Relaxed crystal structures

GdRh3Si2 (P6/mmm), relaxed in r2SCAN:
{"group": "P6/mmm", "cell": {"a": 5.513, "c": 3.643}, "sites": [["Gd", "1a", 0, 0, 0], ["Rh", "3g", 0.5, 0, 0.5], ["Si", "2c", "1/3", "2/3", 0]]}

GdNi2Be3 (P6/mmm), relaxed in r2SCAN:
{"group": "P6/mmm", "cell": {"a": 4.892, "c": 3.581}, "sites": [["Gd", "1a", 0, 0, 0], ["Be", "3g", 0.5, 0, 0.5], ["Ni", "2c", "1/3", "2/3", 0]]}

GdRh2Al3 (P6/mmm), relaxed in r2SCAN:
{"group": "P6/mmm", "cell": {"a": 5.418, "c": 4.049}, "sites": [["Gd", "1a", 0, 0, 0], ["Al", "3g", 0.5, 0, 0.5], ["Rh", "2c", "1/3", "2/3", 0]]}

GdNi3Be2 (P6/mmm), relaxed in r2SCAN:
{"group": "P6/mmm", "cell": {"a": 4.992, "c": 3.417}, "sites": [["Gd", "1a", 0, 0, 0], ["Ni", "3g", 0.5, 0, 0.5], ["Be", "2c", "1/3", "2/3", 0]]}

GdCo3Si2 (P6/mmm), relaxed in r2SCAN:
{"group": "P6/mmm", "cell": {"a": 5.187, "c": 3.476}, "sites": [["Gd", "1a", 0, 0, 0], ["Co", "3g", 0.5, 0, 0.5], ["Si", "2c", "1/3", "2/3", 0]]}

GdNi2Al3 (P6/mmm), relaxed in r2SCAN:
{"group": "P6/mmm", "cell": {"a": 5.251, "c": 3.983}, "sites": [["Gd", "1a", 0, 0, 0], ["Al", "3g", 0.5, 0, 0.5], ["Ni", "2c", "1/3", "2/3", 0]]}

GdNi3Al2 (P6/mmm), relaxed in r2SCAN:
{"group": "P6/mmm", "cell": {"a": 5.21, "c": 3.778}, "sites": [["Gd", "1a", 0, 0, 0], ["Ni", "3g", 0.5, 0, 0.5], ["Al", "2c", "1/3", "2/3", 0]]}

GdCo3Al2 (P6/mmm), relaxed in r2SCAN:
{"group": "P6/mmm", "cell": {"a": 5.183, "c": 3.829}, "sites": [["Gd", "1a", 0, 0, 0], ["Co", "3g", 0.5, 0, 0.5], ["Al", "2c", "1/3", "2/3", 0]]}

GdCr3Si2 (P6/mmm), relaxed in r2SCAN:
{"group": "P6/mmm", "cell": {"a": 5.454, "c": 3.898}, "sites": [["Gd", "1a", 0, 0, 0], ["Cr", "3g", 0.5, 0, 0.5], ["Si", "2c", "1/3", "2/3", 0]]}

GdCr3Ge2 (P6/mmm), relaxed in r2SCAN:
{"group": "P6/mmm", "cell": {"a": 5.57, "c": 3.978}, "sites": [["Gd", "1a", 0, 0, 0], ["Cr", "3g", 0.5, 0, 0.5], ["Ge", "2c", "1/3", "2/3", 0]]}
